Relaxed structures from a DFT study of a neutral Al atom on Ga's site in clean GaN(0001)-2×2 with Ga adatoms, strained by −3.0% in its plane

They can include metastable forms and reference structures, such as a clean host or a free molecule. Learned potentials proposed many of the starting structures, and made any amorphous part.

A slab (AlB3F9Ga62H9N60), relaxed in r2SCAN+rVV10 with the first 45 atoms held:
144
Lattice="10.675 0 0 -5.3375 9.2448 0 0 0 27.5" pbc="T T F"
F 0.489 0.077 6
F 2.491 1.078 6
F 7.694 1.926 6
F 5.827 3.159 6
F 7.829 4.16 6
F 2.357 5.007 6
F 0.489 6.241 6
F 2.491 7.241 6
F -2.98 8.089 6
B 1.779 0 6.457
B 7.117 3.082 6.457
B 1.779 6.163 6.457
H 7.117 0 6.987
H -0.89 1.541 6.987
H 4.448 1.541 6.987
H 1.779 3.082 6.987
H -0.89 4.622 6.987
H 4.448 4.622 6.987
H -3.558 6.163 6.987
H -0.89 7.704 6.987
H 4.448 7.704 6.987
N 1.779 0 7.997
N 7.117 0 7.997
N -0.89 1.541 7.997
N 4.448 1.541 7.997
N 1.779 3.082 7.997
N 7.117 3.082 7.997
N -0.89 4.622 7.997
N 4.448 4.622 7.997
N -3.558 6.163 7.997
N 1.779 6.163 7.997
N -0.89 7.704 7.997
N 4.448 7.704 7.997
Ga 3.558 0 8.648
Ga 8.896 0 8.648
Ga 0.89 1.541 8.648
Ga 6.227 1.541 8.648
Ga -1.779 3.082 8.648
Ga 3.558 3.082 8.648
Ga 0.89 4.622 8.648
Ga 6.227 4.622 8.648
Ga -1.779 6.163 8.648
Ga 3.558 6.163 8.648
Ga -4.448 7.704 8.648
Ga 0.89 7.704 8.648
N 3.564 0 10.588
N 8.895 0.001 10.58
N 0.887 1.546 10.585
N 6.225 1.536 10.588
N -1.774 3.081 10.588
N 3.558 3.082 10.58
N 0.888 4.617 10.588
N 6.224 4.627 10.585
N -1.78 6.164 10.58
N 3.564 6.162 10.588
N 0.886 7.709 10.585
N 6.226 7.699 10.588
Ga 1.778 0.002 11.265
Ga -0.887 1.542 11.279
Ga 4.448 1.54 11.276
Ga 1.778 3.079 11.279
Ga 7.115 3.083 11.265
Ga -0.889 4.622 11.276
Ga 4.45 4.623 11.28
Ga 1.778 6.165 11.264
Ga 7.115 6.161 11.279
Ga -0.887 7.705 11.279
Ga 4.448 7.704 11.276
Ga 1.777 9.243 11.279
N 1.777 0.005 13.209
N -0.884 1.54 13.216
N 4.447 1.542 13.211
N 1.778 3.077 13.216
N 7.113 3.086 13.208
N -0.89 4.624 13.21
N 4.453 4.621 13.217
N 1.776 6.168 13.208
N 7.115 6.158 13.216
N -0.885 7.704 13.217
N 4.447 7.705 13.21
N 1.777 9.241 13.216
Ga 3.557 0.001 13.894
Ga 8.895 0.001 13.896
Ga 0.891 1.539 13.92
Ga 6.227 1.542 13.894
Ga 3.559 3.081 13.899
Ga 8.894 3.081 13.891
Ga 0.891 4.624 13.891
Ga 6.228 4.621 13.92
Ga -1.78 6.164 13.896
Ga 3.556 6.162 13.891
Ga -4.446 7.706 13.891
Ga 0.89 7.703 13.92
N 3.558 0.001 15.826
N 8.895 0.002 15.826
N 6.226 1.541 15.826
N 3.559 3.081 15.83
N 8.894 3.08 15.823
N 0.892 4.623 15.823
N -1.78 6.165 15.826
N 3.557 6.162 15.823
N -4.446 7.705 15.823
N 0.89 1.541 15.879
N 6.227 4.622 15.88
N 0.89 7.704 15.88
Ga 7.129 0.024 16.53
Ga 4.448 1.541 16.533
Ga 9.759 1.541 16.529
Ga 1.793 3.105 16.531
Ga 7.13 3.058 16.531
Ga -0.889 4.622 16.517
Ga 4.42 4.623 16.53
Ga 1.793 6.14 16.53
Ga -3.545 6.187 16.529
Ga -0.917 7.705 16.53
Ga 4.448 7.704 16.517
Ga -3.544 9.221 16.531
N 4.448 1.541 18.415
N -0.889 4.622 18.395
N 4.448 7.704 18.395
N 7.137 0.036 18.492
N 9.746 1.541 18.492
N 7.137 3.046 18.492
N 1.799 3.117 18.492
N 4.407 4.623 18.492
N 1.799 6.129 18.492
N -3.539 6.197 18.492
N -0.93 7.704 18.492
N -3.538 9.209 18.492
Ga 0.891 1.541 18.866
Ga 6.226 4.621 18.866
Ga 0.889 7.705 18.866
Ga 3.565 0.012 19.3
Ga 6.214 1.541 19.3
Ga -1.768 3.1 19.286
Ga 3.565 3.07 19.299
Ga 0.868 4.623 19.287
Ga -1.768 6.144 19.285
Ga 3.569 6.182 19.287
Ga 6.205 7.704 19.287
Ga 3.57 9.226 19.285
Al 4.447 1.541 21.003
Ga -0.891 4.622 20.977
Ga 4.447 7.705 20.977

A slab (AlB3F9Ga62H9N60), relaxed in r2SCAN+rVV10 with the first 45 atoms held:
144
Lattice="10.675 0 0 -5.3375 9.2448 0 0 0 27.5" pbc="T T F"
F 0.489 0.077 6
F 2.491 1.078 6
F 7.694 1.926 6
F 5.827 3.159 6
F 7.829 4.16 6
F 2.357 5.007 6
F 0.489 6.241 6
F 2.491 7.241 6
F -2.98 8.089 6
B 1.779 0 6.457
B 7.117 3.082 6.457
B 1.779 6.163 6.457
H 7.117 0 6.987
H -0.89 1.541 6.987
H 4.448 1.541 6.987
H 1.779 3.082 6.987
H -0.89 4.622 6.987
H 4.448 4.622 6.987
H -3.558 6.163 6.987
H -0.89 7.704 6.987
H 4.448 7.704 6.987
N 1.779 0 7.997
N 7.117 0 7.997
N -0.89 1.541 7.997
N 4.448 1.541 7.997
N 1.779 3.082 7.997
N 7.117 3.082 7.997
N -0.89 4.622 7.997
N 4.448 4.622 7.997
N -3.558 6.163 7.997
N 1.779 6.163 7.997
N -0.89 7.704 7.997
N 4.448 7.704 7.997
Ga 3.558 0 8.648
Ga 8.896 0 8.648
Ga 0.89 1.541 8.648
Ga 6.227 1.541 8.648
Ga -1.779 3.082 8.648
Ga 3.558 3.082 8.648
Ga 0.89 4.622 8.648
Ga 6.227 4.622 8.648
Ga -1.779 6.163 8.648
Ga 3.558 6.163 8.648
Ga -4.448 7.704 8.648
Ga 0.89 7.704 8.648
N 3.563 -0.001 10.588
N 8.896 0.001 10.58
N 0.886 1.545 10.585
N 6.226 1.536 10.588
N -1.774 3.081 10.588
N 3.558 3.083 10.58
N 0.887 4.617 10.588
N 6.224 4.627 10.585
N -1.78 6.164 10.58
N 3.564 6.163 10.588
N 0.886 7.709 10.585
N 6.225 7.699 10.588
Ga 1.778 0.002 11.265
Ga -0.887 1.542 11.28
Ga 4.448 1.54 11.276
Ga 1.777 3.079 11.279
Ga 7.116 3.084 11.265
Ga -0.89 4.622 11.277
Ga 4.451 4.623 11.279
Ga 1.778 6.165 11.263
Ga 7.115 6.161 11.28
Ga -0.887 7.704 11.279
Ga 4.449 7.704 11.277
Ga 1.778 9.243 11.279
N 1.776 0.004 13.208
N -0.885 1.54 13.217
N 4.447 1.542 13.21
N 1.776 3.076 13.217
N 7.115 3.086 13.208
N -0.892 4.623 13.212
N 4.454 4.622 13.217
N 1.776 6.168 13.207
N 7.115 6.159 13.217
N -0.885 7.702 13.215
N 4.448 7.706 13.212
N 1.778 9.24 13.215
Ga 8.895 0.002 13.898
Ga 0.89 1.538 13.92
Ga 6.229 1.542 13.891
Ga 3.558 3.082 13.894
Ga 8.893 3.08 13.895
Ga 0.89 4.625 13.89
Ga 6.23 4.62 13.921
Ga -1.78 6.164 13.898
Ga 3.556 6.164 13.89
Ga -4.445 7.705 13.895
Ga 0.89 7.703 13.919
Ga -1.781 9.244 13.891
N 8.896 0.003 15.828
N 6.23 1.541 15.822
N 3.557 3.084 15.824
N 8.894 3.079 15.828
N 0.889 4.626 15.823
N -1.782 6.165 15.828
N 3.556 6.166 15.823
N -4.444 7.704 15.828
N -1.78 9.242 15.822
N 0.89 1.537 15.881
N 6.23 4.62 15.881
N 0.889 7.705 15.877
Ga 7.129 0.024 16.532
Ga 4.451 1.535 16.514
Ga 9.76 1.541 16.536
Ga 1.785 3.105 16.517
Ga 7.129 3.054 16.541
Ga -0.892 4.623 16.521
Ga 4.425 4.629 16.517
Ga 1.791 6.144 16.533
Ga -3.546 6.185 16.537
Ga -0.916 7.705 16.532
Ga 4.449 7.706 16.521
Ga -3.54 9.22 16.541
N 4.424 1.582 18.394
N -0.888 4.621 18.397
N 4.449 7.702 18.397
N 7.13 0.041 18.49
N 9.757 1.542 18.5
N 7.131 3.035 18.503
N 1.818 3.118 18.491
N 4.397 4.607 18.491
N 1.797 6.132 18.494
N -3.545 6.189 18.501
N -0.932 7.712 18.489
N -3.525 9.209 18.502
Ga 0.902 1.539 18.881
Ga 6.222 4.611 18.88
Ga 0.886 7.71 18.877
Al 3.569 3.064 19.103
Ga 3.587 0.026 19.334
Ga 6.19 1.529 19.335
Ga -1.771 3.098 19.29
Ga 0.869 4.625 19.293
Ga -1.766 6.15 19.285
Ga 3.567 6.183 19.293
Ga 6.209 7.706 19.291
Ga 3.564 9.227 19.285
Ga 4.388 1.642 20.982
Ga -0.895 4.622 20.978
Ga 4.449 7.709 20.978

A slab (AlB3F9Ga62H9N60), relaxed in r2SCAN+rVV10 with the first 45 atoms held:
144
Lattice="10.675 0 0 -5.3375 9.2448 0 0 0 27.5" pbc="T T F"
F 0.489 0.077 6
F 2.491 1.078 6
F 7.694 1.926 6
F 5.827 3.159 6
F 7.829 4.16 6
F 2.357 5.007 6
F 0.489 6.241 6
F 2.491 7.241 6
F -2.98 8.089 6
B 1.779 0 6.457
B 7.117 3.082 6.457
B 1.779 6.163 6.457
H 7.117 0 6.987
H -0.89 1.541 6.987
H 4.448 1.541 6.987
H 1.779 3.082 6.987
H -0.89 4.622 6.987
H 4.448 4.622 6.987
H -3.558 6.163 6.987
H -0.89 7.704 6.987
H 4.448 7.704 6.987
N 1.779 0 7.997
N 7.117 0 7.997
N -0.89 1.541 7.997
N 4.448 1.541 7.997
N 1.779 3.082 7.997
N 7.117 3.082 7.997
N -0.89 4.622 7.997
N 4.448 4.622 7.997
N -3.558 6.163 7.997
N 1.779 6.163 7.997
N -0.89 7.704 7.997
N 4.448 7.704 7.997
Ga 3.558 0 8.648
Ga 8.896 0 8.648
Ga 0.89 1.541 8.648
Ga 6.227 1.541 8.648
Ga -1.779 3.082 8.648
Ga 3.558 3.082 8.648
Ga 0.89 4.622 8.648
Ga 6.227 4.622 8.648
Ga -1.779 6.163 8.648
Ga 3.558 6.163 8.648
Ga -4.448 7.704 8.648
Ga 0.89 7.704 8.648
N 3.564 -0.001 10.588
N 8.895 0.001 10.58
N 0.887 1.546 10.585
N 6.225 1.536 10.588
N -1.774 3.081 10.588
N 3.558 3.082 10.58
N 0.888 4.618 10.588
N 6.224 4.627 10.585
N -1.78 6.164 10.58
N 3.563 6.163 10.588
N 0.887 7.709 10.585
N 6.225 7.699 10.588
Ga 1.778 0.002 11.264
Ga -0.887 1.542 11.278
Ga 4.448 1.54 11.277
Ga 1.777 3.08 11.278
Ga 7.115 3.084 11.265
Ga -0.889 4.622 11.277
Ga 4.451 4.623 11.28
Ga 1.778 6.165 11.265
Ga 7.115 6.161 11.28
Ga -0.887 7.705 11.279
Ga 4.448 7.704 11.277
Ga 1.777 9.242 11.28
N 1.777 0.004 13.206
N -0.885 1.54 13.214
N 4.447 1.542 13.212
N 1.778 3.077 13.214
N 7.114 3.087 13.209
N -0.89 4.623 13.212
N 4.453 4.621 13.217
N 1.776 6.168 13.209
N 7.115 6.158 13.217
N -0.884 7.703 13.217
N 4.447 7.705 13.212
N 1.777 9.24 13.217
Ga 3.556 -0.001 13.892
Ga 8.895 0.001 13.897
Ga 0.89 1.539 13.916
Ga 6.229 1.542 13.892
Ga 3.557 3.083 13.897
Ga 8.894 3.081 13.892
Ga 0.892 4.624 13.892
Ga 6.228 4.621 13.921
Ga -1.78 6.164 13.896
Ga 3.556 6.163 13.892
Ga -4.446 7.706 13.892
Ga 0.89 7.703 13.921
N 8.895 0.003 15.828
N 6.229 1.541 15.824
N 3.556 3.084 15.828
N 8.895 3.079 15.825
N 0.892 4.622 15.825
N -1.78 6.165 15.827
N 3.557 6.162 15.824
N -4.445 7.705 15.825
N -1.781 9.243 15.825
N 0.89 1.541 15.871
N 6.227 4.622 15.882
N 0.89 7.704 15.882
Ga 7.13 0.024 16.532
Ga 4.448 1.541 16.518
Ga 9.762 1.541 16.531
Ga 1.79 3.102 16.531
Ga 7.13 3.058 16.532
Ga -0.889 4.622 16.518
Ga 4.42 4.623 16.532
Ga 1.793 6.139 16.532
Ga -3.545 6.187 16.532
Ga -0.917 7.705 16.532
Ga 4.448 7.704 16.518
Ga -3.547 9.224 16.532
N 4.449 1.541 18.395
N -0.89 4.623 18.395
N 4.447 7.703 18.395
N 1.776 0.006 18.492
N 7.141 0.036 18.496
N -0.882 1.541 18.492
N 7.141 3.046 18.496
N 1.776 3.076 18.492
N 4.405 4.62 18.496
N 1.798 6.124 18.496
N -3.54 6.202 18.496
N -0.932 7.708 18.496
Al 0.89 1.541 18.842
Ga 6.227 4.622 18.872
Ga 0.89 7.704 18.872
Ga 3.555 0.023 19.281
Ga 6.203 1.541 19.291
Ga -1.757 3.09 19.28
Ga 3.555 3.059 19.278
Ga 0.872 4.608 19.282
Ga -1.767 6.143 19.288
Ga 3.57 6.184 19.29
Ga 6.209 7.719 19.281
Ga 3.58 9.237 19.279
Ga 4.436 1.542 20.975
Ga -0.886 4.614 20.975
Ga 4.453 7.714 20.975

A slab (AlB3F9Ga62H9N60), relaxed in r2SCAN+rVV10 with the first 45 atoms held:
144
Lattice="10.675 0 0 -5.3375 9.2448 0 0 0 27.5" pbc="T T F"
F 0.489 0.077 6
F 2.491 1.078 6
F 7.694 1.926 6
F 5.827 3.159 6
F 7.829 4.16 6
F 2.357 5.007 6
F 0.489 6.241 6
F 2.491 7.241 6
F -2.98 8.089 6
B 1.779 0 6.457
B 7.117 3.082 6.457
B 1.779 6.163 6.457
H 7.117 0 6.987
H -0.89 1.541 6.987
H 4.448 1.541 6.987
H 1.779 3.082 6.987
H -0.89 4.622 6.987
H 4.448 4.622 6.987
H -3.558 6.163 6.987
H -0.89 7.704 6.987
H 4.448 7.704 6.987
N 1.779 0 7.997
N 7.117 0 7.997
N -0.89 1.541 7.997
N 4.448 1.541 7.997
N 1.779 3.082 7.997
N 7.117 3.082 7.997
N -0.89 4.622 7.997
N 4.448 4.622 7.997
N -3.558 6.163 7.997
N 1.779 6.163 7.997
N -0.89 7.704 7.997
N 4.448 7.704 7.997
Ga 3.558 0 8.648
Ga 8.896 0 8.648
Ga 0.89 1.541 8.648
Ga 6.227 1.541 8.648
Ga -1.779 3.082 8.648
Ga 3.558 3.082 8.648
Ga 0.89 4.622 8.648
Ga 6.227 4.622 8.648
Ga -1.779 6.163 8.648
Ga 3.558 6.163 8.648
Ga -4.448 7.704 8.648
Ga 0.89 7.704 8.648
N 3.563 -0.001 10.587
N 8.895 0.001 10.58
N 0.887 1.546 10.586
N 6.226 1.536 10.587
N -1.775 3.081 10.588
N 3.558 3.083 10.579
N 0.888 4.617 10.588
N 6.224 4.627 10.586
N -1.779 6.165 10.58
N 3.564 6.162 10.588
N 0.886 7.709 10.586
N 6.226 7.7 10.588
Ga 1.779 0.002 11.266
Ga -0.887 1.542 11.278
Ga 4.448 1.54 11.275
Ga 1.779 3.079 11.28
Ga 7.115 3.083 11.266
Ga -0.889 4.622 11.276
Ga 4.45 4.622 11.28
Ga 1.778 6.165 11.263
Ga 7.115 6.161 11.278
Ga -0.887 7.706 11.28
Ga 4.448 7.703 11.276
Ga 1.776 9.244 11.28
N 1.779 0.005 13.21
N -0.885 1.54 13.214
N 4.447 1.542 13.206
N 1.78 3.077 13.218
N 7.112 3.084 13.21
N -0.89 4.624 13.21
N 4.452 4.619 13.218
N 1.776 6.168 13.206
N 7.115 6.158 13.214
N -0.886 7.706 13.218
N 4.447 7.705 13.21
N 1.776 9.242 13.218
Ga 3.558 0.003 13.898
Ga 8.895 0.001 13.895
Ga 0.89 1.539 13.918
Ga 6.224 1.542 13.898
Ga 3.56 3.079 13.903
Ga 8.893 3.081 13.89
Ga 0.892 4.624 13.89
Ga 6.228 4.622 13.918
Ga -1.78 6.165 13.895
Ga 3.556 6.162 13.89
Ga -4.446 7.706 13.89
Ga 0.891 7.702 13.918
N 3.579 0.037 15.835
N 8.889 0.003 15.825
N 6.185 1.541 15.835
N 3.58 3.045 15.839
N 8.889 3.079 15.822
N 0.895 4.619 15.822
N -1.778 6.17 15.825
N 3.559 6.157 15.822
N -4.442 7.709 15.822
N 0.887 1.541 15.876
N 6.228 4.624 15.876
N 0.891 7.702 15.876
Ga 7.121 0.029 16.524
Al 4.448 1.541 16.506
Ga 9.757 1.541 16.529
Ga 1.801 3.1 16.524
Ga 7.121 3.053 16.524
Ga -0.889 4.622 16.516
Ga 4.421 4.613 16.524
Ga 1.793 6.139 16.529
Ga -3.545 6.188 16.529
Ga -0.917 7.715 16.524
Ga 4.448 7.704 16.516
Ga -3.536 9.226 16.524
N 4.448 1.541 18.334
N -0.889 4.622 18.392
N 4.448 7.704 18.392
N 7.138 0.034 18.486
N 9.745 1.541 18.491
N 7.138 3.048 18.486
N 1.797 3.117 18.486
N 4.408 4.625 18.486
N 1.8 6.128 18.492
N -3.538 6.198 18.492
N -0.929 7.702 18.486
N -3.54 9.209 18.486
Ga 0.89 1.541 18.865
Ga 6.227 4.622 18.865
Ga 0.89 7.704 18.865
Ga 3.574 0.026 19.262
Ga 6.197 1.541 19.263
Ga -1.769 3.1 19.284
Ga 3.574 3.056 19.26
Ga 0.868 4.622 19.286
Ga -1.767 6.145 19.284
Ga 3.57 6.181 19.286
Ga 6.206 7.705 19.285
Ga 3.568 9.226 19.283
Ga 4.446 1.542 20.948
Ga -0.89 4.622 20.974
Ga 4.447 7.705 20.975

A slab (AlB3F9Ga62H9N60), relaxed in r2SCAN+rVV10 with the first 45 atoms held:
144
Lattice="10.675 0 0 -5.3375 9.2448 0 0 0 27.5" pbc="T T F"
F 0.489 0.077 6
F 2.491 1.078 6
F 7.694 1.926 6
F 5.827 3.159 6
F 7.829 4.16 6
F 2.357 5.007 6
F 0.489 6.241 6
F 2.491 7.241 6
F -2.98 8.089 6
B 1.779 0 6.457
B 7.117 3.082 6.457
B 1.779 6.163 6.457
H 7.117 0 6.987
H -0.89 1.541 6.987
H 4.448 1.541 6.987
H 1.779 3.082 6.987
H -0.89 4.622 6.987
H 4.448 4.622 6.987
H -3.558 6.163 6.987
H -0.89 7.704 6.987
H 4.448 7.704 6.987
N 1.779 0 7.997
N 7.117 0 7.997
N -0.89 1.541 7.997
N 4.448 1.541 7.997
N 1.779 3.082 7.997
N 7.117 3.082 7.997
N -0.89 4.622 7.997
N 4.448 4.622 7.997
N -3.558 6.163 7.997
N 1.779 6.163 7.997
N -0.89 7.704 7.997
N 4.448 7.704 7.997
Ga 3.558 0 8.648
Ga 8.896 0 8.648
Ga 0.89 1.541 8.648
Ga 6.227 1.541 8.648
Ga -1.779 3.082 8.648
Ga 3.558 3.082 8.648
Ga 0.89 4.622 8.648
Ga 6.227 4.622 8.648
Ga -1.779 6.163 8.648
Ga 3.558 6.163 8.648
Ga -4.448 7.704 8.648
Ga 0.89 7.704 8.648
N 3.563 0 10.589
N 8.895 0.001 10.58
N 0.886 1.545 10.584
N 6.225 1.536 10.588
N -1.774 3.081 10.589
N 3.558 3.083 10.579
N 0.888 4.618 10.587
N 6.224 4.627 10.585
N -1.78 6.164 10.58
N 3.563 6.162 10.588
N 0.887 7.709 10.585
N 6.226 7.699 10.588
Ga 1.777 0.003 11.265
Ga -0.886 1.541 11.28
Ga 4.448 1.541 11.277
Ga 1.777 3.079 11.277
Ga 7.115 3.084 11.264
Ga -0.888 4.622 11.277
Ga 4.45 4.623 11.28
Ga 1.778 6.165 11.265
Ga 7.115 6.161 11.279
Ga -0.887 7.705 11.278
Ga 4.448 7.704 11.276
Ga 1.777 9.243 11.279
N 1.775 0.006 13.21
N -0.883 1.54 13.218
N 4.446 1.543 13.212
N 1.777 3.077 13.211
N 7.113 3.087 13.207
N -0.888 4.624 13.212
N 4.452 4.62 13.217
N 1.775 6.167 13.209
N 7.115 6.158 13.216
N -0.884 7.703 13.215
N 4.448 7.706 13.21
N 1.777 9.24 13.216
Ga 8.895 0.001 13.897
Ga 0.892 1.542 13.924
Ga 6.228 1.543 13.891
Ga 3.555 3.083 13.9
Ga 8.893 3.081 13.89
Ga 0.893 4.622 13.895
Ga 6.227 4.621 13.92
Ga -1.779 6.164 13.896
Ga 3.557 6.163 13.89
Ga -4.446 7.706 13.892
Ga 0.89 7.702 13.92
Ga -1.781 9.243 13.89
N 8.897 0.005 15.827
N 6.224 1.542 15.823
N 3.515 3.084 15.834
N 8.892 3.08 15.82
N 0.913 4.587 15.831
N -1.777 6.161 15.826
N 3.558 6.164 15.82
N -4.444 7.708 15.824
N -1.78 9.241 15.82
N 0.91 1.575 15.891
N 6.222 4.621 15.88
N 0.892 7.699 15.88
Ga 7.128 0.024 16.532
Ga 4.439 1.546 16.511
Ga 9.765 1.546 16.526
Al 1.791 3.103 16.499
Ga 7.129 3.058 16.53
Ga -0.88 4.617 16.511
Ga 4.412 4.618 16.525
Ga 1.792 6.13 16.526
Ga -3.545 6.186 16.532
Ga -0.916 7.704 16.53
Ga 4.448 7.704 16.52
Ga -3.545 9.229 16.526
N 4.448 1.537 18.388
N 1.799 3.117 18.4
N -0.892 4.62 18.388
N 4.448 7.703 18.396
N 7.134 0.036 18.496
N 9.746 1.54 18.49
N 7.135 3.046 18.492
N 4.406 4.623 18.487
N 1.8 6.127 18.488
N -3.537 6.197 18.496
N -0.929 7.703 18.492
N -3.539 9.21 18.49
Ga 0.895 1.55 18.84
Ga 6.224 4.622 18.867
Ga 0.891 7.701 18.868
Ga 3.568 0.016 19.287
Ga 6.199 1.543 19.288
Ga -1.77 3.098 19.286
Ga 3.55 3.061 19.254
Ga 0.876 4.605 19.257
Ga -1.763 6.14 19.285
Ga 3.568 6.181 19.289
Ga 6.206 7.706 19.289
Ga 3.57 9.227 19.287
Ga 4.424 1.559 20.966
Ga -0.866 4.612 20.966
Ga 4.447 7.704 20.977

A slab (AlB3F9Ga62H9N60), relaxed in r2SCAN+rVV10 with the first 45 atoms held:
144
Lattice="10.675 0 0 -5.3375 9.2448 0 0 0 27.5" pbc="T T F"
F 0.489 0.077 6
F 2.491 1.078 6
F 7.694 1.926 6
F 5.827 3.159 6
F 7.829 4.16 6
F 2.357 5.007 6
F 0.489 6.241 6
F 2.491 7.241 6
F -2.98 8.089 6
B 1.779 0 6.457
B 7.117 3.082 6.457
B 1.779 6.163 6.457
H 7.117 0 6.987
H -0.89 1.541 6.987
H 4.448 1.541 6.987
H 1.779 3.082 6.987
H -0.89 4.622 6.987
H 4.448 4.622 6.987
H -3.558 6.163 6.987
H -0.89 7.704 6.987
H 4.448 7.704 6.987
N 1.779 0 7.997
N 7.117 0 7.997
N -0.89 1.541 7.997
N 4.448 1.541 7.997
N 1.779 3.082 7.997
N 7.117 3.082 7.997
N -0.89 4.622 7.997
N 4.448 4.622 7.997
N -3.558 6.163 7.997
N 1.779 6.163 7.997
N -0.89 7.704 7.997
N 4.448 7.704 7.997
Ga 3.558 0 8.648
Ga 8.896 0 8.648
Ga 0.89 1.541 8.648
Ga 6.227 1.541 8.648
Ga -1.779 3.082 8.648
Ga 3.558 3.082 8.648
Ga 0.89 4.622 8.648
Ga 6.227 4.622 8.648
Ga -1.779 6.163 8.648
Ga 3.558 6.163 8.648
Ga -4.448 7.704 8.648
Ga 0.89 7.704 8.648
N 3.565 0.002 10.589
N 8.895 0.001 10.58
N 0.888 1.548 10.586
N 6.223 1.536 10.589
N -1.774 3.081 10.587
N 3.558 3.082 10.576
N 0.889 4.615 10.589
N 6.221 4.627 10.586
N -1.78 6.164 10.58
N 3.564 6.16 10.589
N 0.886 7.709 10.584
N 6.225 7.699 10.587
Ga 1.778 0.002 11.262
Ga -0.886 1.542 11.278
Ga 4.447 1.543 11.282
Ga 1.781 3.079 11.285
Ga 7.116 3.084 11.263
Ga -0.888 4.622 11.275
Ga 4.449 4.62 11.285
Ga 1.778 6.166 11.262
Ga 7.114 6.16 11.278
Ga -0.887 7.706 11.278
Ga 4.448 7.703 11.275
Ga 1.777 9.243 11.278
N 1.775 0.003 13.204
N 7.111 0 13.214
N -0.879 1.541 13.214
N 4.426 1.579 13.223
N 1.821 3.077 13.228
N 7.116 3.087 13.204
N -0.884 4.623 13.209
N 4.431 4.584 13.228
N 1.775 6.17 13.204
N 7.111 6.154 13.214
N -0.887 7.709 13.214
N 4.445 7.7 13.209
Ga 3.556 0.009 13.886
Ga 8.895 0.001 13.893
Ga 0.899 1.544 13.914
Ga 6.22 1.547 13.886
Al 3.558 3.082 13.878
Ga 8.895 3.081 13.889
Ga 0.899 4.619 13.886
Ga 6.219 4.616 13.915
Ga -1.78 6.164 13.893
Ga 3.556 6.153 13.886
Ga -4.447 7.704 13.889
Ga 0.89 7.704 13.917
N 8.895 0.002 15.822
N 6.229 1.542 15.818
N -1.779 3.08 15.819
N 3.557 3.084 15.76
N 0.892 4.624 15.817
N -1.78 6.165 15.822
N 3.556 6.162 15.817
N -4.447 7.703 15.819
N -1.781 9.244 15.818
N 0.89 1.54 15.874
N 6.228 4.622 15.874
N 0.889 7.705 15.875
Ga 7.129 0.025 16.526
Ga 4.443 1.55 16.5
Ga 9.76 1.541 16.525
Ga 1.802 3.105 16.509
Ga 7.131 3.058 16.525
Ga -0.888 4.622 16.513
Ga 4.416 4.614 16.509
Ga 1.792 6.141 16.525
Ga -3.546 6.186 16.526
Ga -0.917 7.706 16.525
Ga 4.447 7.702 16.513
Ga -3.545 9.22 16.525
N 4.446 1.544 18.378
N -0.89 4.622 18.39
N 4.448 7.704 18.39
N 7.136 0.036 18.488
N 9.746 1.541 18.489
N 7.137 3.048 18.487
N 1.802 3.118 18.472
N 4.405 4.621 18.472
N 1.798 6.13 18.486
N -3.539 6.198 18.489
N -0.93 7.705 18.488
N -3.539 9.21 18.487
Ga 0.892 1.545 18.857
Ga 6.223 4.623 18.857
Ga 0.889 7.705 18.865
Ga 3.569 0.023 19.277
Ga 6.202 1.543 19.278
Ga -1.769 3.101 19.284
Ga 3.568 3.065 19.273
Ga 0.87 4.62 19.277
Ga -1.768 6.144 19.283
Ga 3.57 6.179 19.277
Ga 6.206 7.705 19.285
Ga 3.569 9.226 19.282
Ga 4.443 1.547 20.966
Ga -0.885 4.621 20.972
Ga 4.446 7.699 20.972
